Relaxed structures: Fd-3m SrPd2(110) on P-4m2 InGaP2(112) [zincblende (110)]

1 cell of SrPd2(110) on 1 of InGaP2(112), with [1-10] along [1-10]; the film is strained by +2.4% and +1.7% in the plane and −1.8% along its normal. The learned potential PET-MAD placed the film on the substrate, for up to three pairs of terminations. DFT then relaxed up to 6 Å on each side of the interface, with the rest of the substrate held and the rest of the film rigid, and the same atoms of each slab alone.

The interface (11 Ga, 11 In, 22 P, 20 Pd and 10 Sr atoms), relaxed in r2SCAN+rVV10:
74
Lattice="5.6352 0 0 0 8.0219 0 0 0 48" pbc="T T F"
P 4.179 1.657 6.908
P 3.953 5.893 7.064
In 5.257 3.819 7.572
Ga 5.234 7.747 7.637
In 2.818 1.778 9.085
P 1.402 7.706 9.127
Ga 2.808 5.791 9.161
P 1.413 3.874 9.305
P 4.22 5.732 11.108
Ga 5.616 3.798 11.229
In 5.619 7.838 11.233
P 4.183 1.892 11.258
P 1.409 3.742 13.123
Ga 2.818 1.822 13.208
In 2.818 5.833 13.208
P 1.409 7.925 13.293
P 4.226 1.762 15.128
In 0 3.854 15.213
Ga 0 7.865 15.213
P 4.226 5.945 15.298
P 1.409 7.805 17.134
In 2.818 1.875 17.219
Ga 2.818 5.886 17.219
P 1.409 3.966 17.304
P 4.226 5.826 19.139
Ga 0 3.906 19.224
In 0 7.917 19.224
P 4.226 1.987 19.309
P 1.409 3.846 21.144
Ga 2.818 1.927 21.229
In 2.818 5.938 21.229
P 1.409 0.007 21.314
P 4.214 1.85 23.145
Ga 0.002 7.957 23.25
In 0.019 3.926 23.256
P 4.266 6.03 23.293
In 2.696 1.91 25.171
Ga 2.886 6.051 25.202
P 1.35 7.826 25.211
P 1.48 4.125 25.35
P 4.468 1.864 26.965
Ga 5.404 4.007 26.965
P 4.05 5.921 27.271
In 0.283 7.792 27.587
Sr 2.522 3.295 28.931
Pd 2.539 6.646 28.855
Pd 5.339 2.484 29.023
Pd 1.091 0.492 30.166
Sr 5.354 5.532 30.163
Pd 3.933 0.55 30.276
Pd 5.479 2.669 31.604
Pd 2.53 6.614 31.579
Sr 2.604 1.837 32.682
Pd 1.169 4.678 32.93
Pd 3.995 4.694 32.924
Sr 5.386 7.711 32.897
Pd 5.384 2.687 34.265
Pd 2.567 6.699 34.264
Pd 1.158 0.685 35.626
Pd 3.978 0.678 35.624
Sr 2.569 3.71 35.624
Sr 5.386 5.678 35.624
Pd 5.387 2.726 36.992
Pd 2.57 6.663 36.993
Sr 2.57 1.667 38.22
Sr 5.389 7.722 38.222
Pd 1.161 4.696 38.395
Pd 3.979 4.697 38.397
Pd 5.389 2.805 39.786
Pd 2.572 6.585 39.79
Pd 1.162 0.684 40.73
Pd 3.979 0.684 40.728
Sr 2.572 3.399 41.118
Sr 5.389 6.008 41.133

The strained slab of Fd-3m SrPd2(110) alone (20 Pd and 10 Sr atoms), relaxed in r2SCAN+rVV10:
30
Lattice="5.6352 0 0 0 8.0219 0 0 0 25.6" pbc="T T F"
Pd 5.426 2.61 6.723
Pd 2.608 6.712 6.723
Sr 2.608 3.488 7.579
Sr 5.426 5.83 7.585
Pd 1.198 0.649 8.067
Pd 4.017 0.649 8.067
Pd 5.424 2.717 9.323
Pd 2.607 6.604 9.323
Sr 2.606 1.678 10.606
Pd 1.198 4.66 10.623
Pd 4.015 4.66 10.623
Sr 5.424 7.643 10.607
Pd 5.423 2.654 11.992
Pd 2.606 6.666 11.992
Pd 4.017 0.645 13.351
Pd 1.196 0.651 13.354
Sr 2.608 3.677 13.352
Sr 5.424 5.644 13.352
Pd 5.426 2.693 14.719
Pd 2.609 6.63 14.72
Sr 2.609 1.634 15.947
Sr 5.427 7.688 15.949
Pd 1.199 4.663 16.122
Pd 4.018 4.664 16.124
Pd 5.428 2.772 17.513
Pd 2.611 6.551 17.517
Pd 1.201 0.651 18.458
Pd 4.018 0.651 18.456
Sr 2.611 3.366 18.846
Sr 5.428 5.974 18.86

The interface (11 Ga, 11 In, 22 P, 20 Pd and 10 Sr atoms), relaxed in r2SCAN+rVV10:
74
Lattice="5.6352 0 0 0 8.0219 0 0 0 48" pbc="T T F"
P 4.179 1.657 6.663
P 3.953 5.893 6.818
In 5.257 3.819 7.326
Ga 5.234 7.747 7.391
In 2.818 1.778 8.839
Ga 2.808 5.791 8.915
P 1.402 7.706 8.882
P 1.413 3.874 9.059
P 4.22 5.732 10.862
P 4.183 1.892 11.012
Ga 5.616 3.798 10.983
In 5.619 7.838 10.987
P 1.409 3.742 12.878
Ga 2.818 1.822 12.962
In 2.818 5.833 12.962
P 1.409 7.925 13.047
P 4.226 1.762 14.883
In 0 3.854 14.968
Ga 0 7.865 14.968
P 4.226 5.945 15.053
P 1.409 7.805 16.888
In 2.818 1.875 16.973
Ga 2.818 5.886 16.973
P 1.409 3.966 17.058
P 4.226 5.826 18.893
Ga 0 3.906 18.978
In 0 7.917 18.978
P 4.226 1.987 19.063
P 1.409 3.846 20.899
Ga 2.818 1.927 20.984
In 2.818 5.938 20.984
P 1.409 0.007 21.069
P 4.195 1.821 22.921
In 5.572 3.923 22.935
Ga 0.035 7.982 23.022
P 4.25 6.074 23.07
P 1.485 4.052 24.908
Ga 2.783 6.029 24.937
P 1.335 7.898 25.05
In 2.874 1.928 25.081
Ga 0.046 4.133 26.724
P 3.908 5.774 26.997
P 4.394 2.149 27.146
In 5.415 7.815 27.161
Pd 1.91 5.034 28.084
Sr 1.902 1.879 28.943
Pd 3.597 6.98 29.264
Sr 4.657 4.074 29.546
Pd 0.757 7.043 29.509
Pd 4.816 0.973 30.744
Pd 1.964 4.971 30.776
Sr 2.044 0.085 32.039
Pd 0.591 3.003 32.067
Pd 3.386 2.983 32.104
Sr 4.837 6.107 32.155
Pd 2.022 5.042 33.447
Pd 4.846 1.031 33.462
Sr 2.016 2.044 34.806
Sr 4.833 4.012 34.806
Pd 0.605 7.04 34.808
Pd 3.426 7.034 34.806
Pd 4.832 1.022 36.167
Pd 2.014 5.032 36.168
Sr 2.013 0.03 37.469
Sr 4.831 6.048 37.467
Pd 0.599 3.022 37.561
Pd 3.429 3.021 37.56
Pd 2.018 4.994 38.808
Pd 4.833 1.109 38.943
Pd 0.606 7.077 40.01
Pd 3.425 7.079 40.009
Sr 2.016 1.835 40.401
Sr 4.834 4.349 40.464
Pd 2.017 5.104 41.389

The strained slab of Fd-3m SrPd2(110) alone (20 Pd and 10 Sr atoms), relaxed in r2SCAN+rVV10:
30
Lattice="5.6352 0 0 0 8.0219 0 0 0 26.88" pbc="T T F"
Pd 2.034 5.019 6.842
Sr 2.034 1.849 7.841
Sr 4.852 4.303 7.753
Pd 0.624 7.043 8.209
Pd 3.439 7.041 8.21
Pd 4.848 1.102 9.293
Pd 2.029 4.963 9.425
Sr 2.027 0.014 10.746
Pd 0.615 3.008 10.674
Pd 3.441 3.008 10.674
Sr 4.845 6.021 10.745
Pd 4.844 1.024 12.059
Pd 2.026 5.002 12.091
Sr 2.027 2.024 13.428
Sr 4.844 3.991 13.428
Pd 0.616 7.02 13.43
Pd 3.436 7.014 13.428
Pd 4.842 1.002 14.789
Pd 2.024 5.012 14.79
Sr 2.024 0.01 16.091
Sr 4.842 6.027 16.089
Pd 0.61 3.001 16.183
Pd 3.439 3.001 16.182
Pd 2.029 4.974 17.43
Pd 4.844 1.088 17.565
Pd 0.616 7.056 18.632
Pd 3.436 7.059 18.631
Sr 2.026 1.815 19.024
Sr 4.845 4.329 19.087
Pd 2.028 5.084 20.011

The interface (11 Ga, 11 In, 22 P, 20 Pd and 10 Sr atoms), relaxed in r2SCAN+rVV10:
74
Lattice="5.6352 0 0 0 8.0219 0 0 0 48" pbc="T T F"
P 4.179 1.657 6.905
P 3.953 5.893 7.06
In 5.257 3.819 7.568
Ga 5.234 7.747 7.633
In 2.818 1.778 9.081
P 1.402 7.706 9.124
Ga 2.808 5.791 9.157
P 1.413 3.874 9.302
P 4.22 5.732 11.104
Ga 5.616 3.798 11.225
In 5.619 7.838 11.23
P 4.183 1.892 11.254
P 1.409 3.742 13.12
Ga 2.818 1.822 13.205
In 2.818 5.833 13.205
P 1.409 7.925 13.29
P 4.226 1.762 15.125
In 0 3.854 15.21
Ga 0 7.865 15.21
P 4.226 5.945 15.295
P 1.409 7.805 17.131
In 2.818 1.875 17.215
Ga 2.818 5.886 17.215
P 1.409 3.966 17.3
P 4.226 5.826 19.136
Ga 0 3.906 19.221
In 0 7.917 19.221
P 4.226 1.987 19.305
P 1.409 3.846 21.141
Ga 2.818 1.927 21.226
In 2.818 5.938 21.226
P 1.409 0.007 21.311
P 4.208 1.867 23.135
Ga 5.607 7.973 23.229
In 0.036 3.919 23.252
P 4.262 6.021 23.295
Ga 2.792 6.049 25.142
P 1.348 7.896 25.171
In 2.857 1.904 25.261
P 1.436 4.087 25.375
Ga 5.168 4.276 26.831
P 3.96 6.194 27.231
P 4.386 2.148 27.265
In 0.756 7.471 27.631
Sr 1.489 2.744 28.686
Pd 2.477 5.677 29.002
Pd 5.39 5.417 29.161
Sr 3.88 0.393 29.431
Pd 1.034 7.615 30.418
Pd 3.907 3.518 30.468
Pd 2.443 1.521 31.837
Sr 1.062 4.401 31.827
Pd 5.302 1.509 31.863
Sr 3.872 6.371 31.932
Pd 1.065 7.447 33.141
Pd 3.871 3.483 33.19
Sr 3.878 0.483 34.549
Sr 1.06 2.451 34.548
Pd 5.287 5.473 34.548
Pd 2.467 5.48 34.55
Pd 3.875 3.471 35.91
Pd 1.058 7.484 35.91
Pd 2.468 1.468 37.296
Pd 5.284 1.468 37.297
Sr 1.057 4.454 37.258
Sr 3.876 6.505 37.258
Pd 3.88 3.431 38.57
Pd 1.061 7.527 38.568
Pd 2.469 5.48 39.794
Pd 5.289 5.479 39.792
Sr 3.879 0.261 40.331
Sr 1.063 2.673 40.324
Pd 3.879 3.551 41.163
Pd 1.063 7.412 41.163

The strained slab of Fd-3m SrPd2(110) alone (20 Pd and 10 Sr atoms), relaxed in r2SCAN+rVV10:
30
Lattice="5.6352 0 0 0 8.0219 0 0 0 25.6" pbc="T T F"
Sr 1.055 2.78 6.738
Sr 3.872 0.201 6.756
Pd 2.463 5.495 7.117
Pd 5.28 5.495 7.117
Pd 3.872 3.363 8.092
Pd 1.054 7.622 8.095
Pd 2.462 1.482 9.476
Pd 5.28 1.482 9.477
Sr 1.054 4.501 9.629
Sr 3.871 6.479 9.632
Pd 3.87 3.471 10.868
Pd 1.053 7.513 10.868
Sr 3.871 0.496 12.253
Sr 1.053 2.464 12.253
Pd 2.46 5.493 12.255
Pd 5.28 5.486 12.252
Pd 3.869 3.485 13.614
Pd 1.051 7.497 13.614
Pd 2.461 1.481 15.001
Pd 5.277 1.482 15.001
Sr 1.05 4.467 14.963
Sr 3.869 6.518 14.963
Pd 3.873 3.444 16.275
Pd 1.054 7.54 16.273
Pd 2.462 5.493 17.498
Pd 5.282 5.492 17.496
Sr 3.872 0.274 18.035
Sr 1.056 2.686 18.028
Pd 3.872 3.564 18.868
Pd 1.056 7.425 18.867
